Relaxed point defects in Fe7N2 (C2221)

Each is one defect in a periodic cell, named by the atoms that it adds and removes. Nearby atoms may have rearranged, and its site needn't be the most stable one. Unless it was free, the lattice is the bulk crystal's, which may come from another functional.

One interstitial H atom (Fe56HN16, net moment 0.2 μB), relaxed in r2SCAN with the lattice free:
73
Lattice="0 -4.4212 4.4355 0 8.853 0.0104 -19.6131 -22.1326 -0.0259" pbc="T T T"
N -14.054 -8.856 -0.009
Fe -15.49 -18.423 1.028
Fe -15.487 -13.997 1.024
Fe -11.224 -11.818 0.954
Fe -11.221 -7.401 0.968
Fe -5.678 -7.355 1.036
Fe -5.673 -2.928 1.042
Fe -1.406 -0.762 0.965
Fe -1.407 3.666 0.97
Fe -16.82 -16.311 1.073
Fe -13.94 -16.208 1.146
Fe -12.616 -14.088 1.101
Fe -16.819 -11.884 1.08
Fe -13.945 -11.782 1.15
Fe -12.609 -9.675 1.112
Fe -9.809 -9.702 1.096
Fe -9.803 -5.214 1.114
Fe -7.004 -5.242 1.08
Fe -2.797 -3.031 1.118
Fe -7.003 -0.818 1.1
Fe -2.796 1.395 1.121
Fe -0.001 1.366 1.108
Fe -0.001 5.792 1.114
Fe -18.209 -18.468 1.222
Fe -18.21 -14.043 1.228
Fe -8.389 -7.411 1.234
Fe -4.131 -5.145 1.159
Fe -4.127 -0.717 1.162
Fe -8.394 -2.963 1.253
N -15.381 -15.487 2.198
N -11.211 -13.278 2.2
N -15.381 -11.069 2.202
N -11.202 -8.851 2.205
N -5.564 -4.425 2.211
N -1.388 -2.212 2.214
N -5.554 0.002 2.216
N -1.388 2.215 2.218
Fe -18.21 -21.366 3.162
Fe -18.209 -16.941 3.168
Fe -8.389 -10.292 3.177
Fe -8.394 -5.887 3.168
Fe -16.82 -19.098 3.317
Fe -12.609 -16.881 3.289
Fe -13.945 -14.773 3.251
Fe -16.819 -14.671 3.321
Fe -12.616 -12.467 3.299
Fe -9.803 -12.489 3.296
Fe -13.94 -10.348 3.254
Fe -9.809 -8.001 3.314
Fe -7.003 -8.031 3.321
Fe -2.797 -5.819 3.303
Fe -4.131 -3.705 3.262
Fe -7.004 -3.608 3.341
Fe -2.796 -1.392 3.31
Fe -0.001 -1.362 3.323
Fe -4.127 0.72 3.269
Fe -0.001 3.064 3.328
Fe -15.49 -16.986 3.362
Fe -11.224 -14.738 3.447
Fe -15.487 -12.558 3.376
Fe -11.221 -10.302 3.442
Fe -5.673 -5.921 3.379
Fe -5.678 -1.495 3.385
Fe -1.407 -3.662 3.461
Fe -1.406 0.765 3.466
N -18.227 -24.342 4.408
N -18.227 -19.915 4.413
N -14.054 -17.7 4.41
N -8.403 -13.307 4.422
H -9.893 -11.062 4.423
N -8.403 -8.817 4.424
N -4.232 -6.635 4.428
N -4.235 -2.209 4.433
